Relaxed point defects in NaNi3O6 (C2/m)

Each is one defect in a periodic cell, named by the atoms that it adds and removes. Nearby atoms may have rearranged, and its site needn't be the most stable one. Unless it was free, the lattice is the bulk crystal's, which may come from another functional.

One O vacancy (Na10Ni30O59), relaxed in r2SCAN:
99
Lattice="3.1468 8.2948 5.6213 -3.1468 8.2948 -5.6213 -18.58 12.4422 -11.2323" pbc="T T T"
O -16.8 16.588 -12.254
O -16.962 19.361 -12.184
O -16.965 22.115 -12.182
Ni -18.542 13.83 -11.298
Ni -18.585 16.595 -11.257
Ni -18.594 24.877 -11.261
Ni -18.556 27.651 -11.298
Ni -16.112 15.216 -11.241
Ni -13.652 16.593 -11.229
Ni -16.119 17.969 -11.238
Ni -18.582 19.358 -11.238
Ni -16.124 20.737 -11.234
O -15.294 13.815 -10.284
O -17.729 15.203 -10.313
O -12.812 15.213 -10.28
O -17.742 17.96 -10.301
O -12.814 17.964 -10.283
O -15.282 19.359 -10.289
O -15.29 22.112 -10.284
O -17.751 23.514 -10.299
O -17.744 26.275 -10.315
O -15.434 16.593 -10.226
O -17.892 20.736 -10.226
Na -14.518 12.444 -8.41
Na -9.619 12.439 -8.418
Na -12.077 16.596 -8.418
Na -14.552 20.733 -8.437
O -8.734 8.295 -6.621
O -11.35 9.673 -6.557
O -6.434 9.677 -6.569
O -11.2 12.443 -6.618
O -6.308 12.447 -6.616
O -13.658 16.596 -6.628
O -8.774 16.59 -6.588
O -13.781 19.392 -6.568
O -11.203 20.736 -6.609
O -13.778 22.097 -6.573
O -11.338 23.511 -6.554
O -8.893 11.067 -6.55
O -8.904 13.821 -6.543
O -11.359 15.216 -6.546
O -11.347 17.966 -6.539
Ni -12.942 20.75 -5.653
Ni -8.044 6.916 -5.61
Ni -5.575 8.293 -5.648
Ni -8.045 9.674 -5.611
Ni -10.513 11.062 -5.608
Ni -5.591 11.068 -5.624
Ni -8.059 12.44 -5.598
Ni -10.522 13.821 -5.601
Ni -5.608 13.827 -5.618
Ni -12.982 15.212 -5.611
Ni -8.069 15.208 -5.593
Ni -10.527 16.59 -5.582
Ni -12.977 17.973 -5.612
Ni -8.068 17.969 -5.591
Ni -10.52 19.358 -5.588
Ni -10.509 22.122 -5.599
O -7.208 5.528 -4.659
O -4.716 6.923 -4.711
O -4.708 9.658 -4.703
O -7.206 11.059 -4.658
O -7.218 13.82 -4.655
O -12.159 19.378 -4.655
O -7.218 19.356 -4.653
O -7.349 8.293 -4.606
O -9.832 12.44 -4.593
O -4.908 12.452 -4.611
O -9.687 15.209 -4.641
O -12.305 16.591 -4.595
O -7.375 16.59 -4.588
O -9.684 17.975 -4.635
O -9.829 20.742 -4.582
Na -1.625 4.18 -2.833
Na -4.289 8.287 -2.796
Na -6.464 12.444 -2.802
Na -1.616 12.405 -2.835
Na -8.93 16.586 -2.789
Na -4.02 16.591 -2.808
O -0.881 2.847 -0.995
O -0.854 5.541 -0.958
O -0.692 8.292 -1.019
O -0.858 11.041 -0.96
O -3.17 12.429 -0.999
O -0.894 13.724 -1.007
O -3.291 15.207 -0.95
O -3.317 6.922 -0.941
O -3.321 9.663 -0.941
O -5.761 11.065 -0.914
O -5.751 13.816 -0.924
Ni -2.465 8.292 -0.002
Ni -0.005 9.671 -0.006
Ni -2.465 11.052 0.002
Ni -4.912 12.443 0.027
Ni -2.449 13.809 -0.01
O -1.617 6.921 0.944
O -1.62 9.663 0.943
O -1.768 12.428 1.006
O 2.514 8.302 4.592
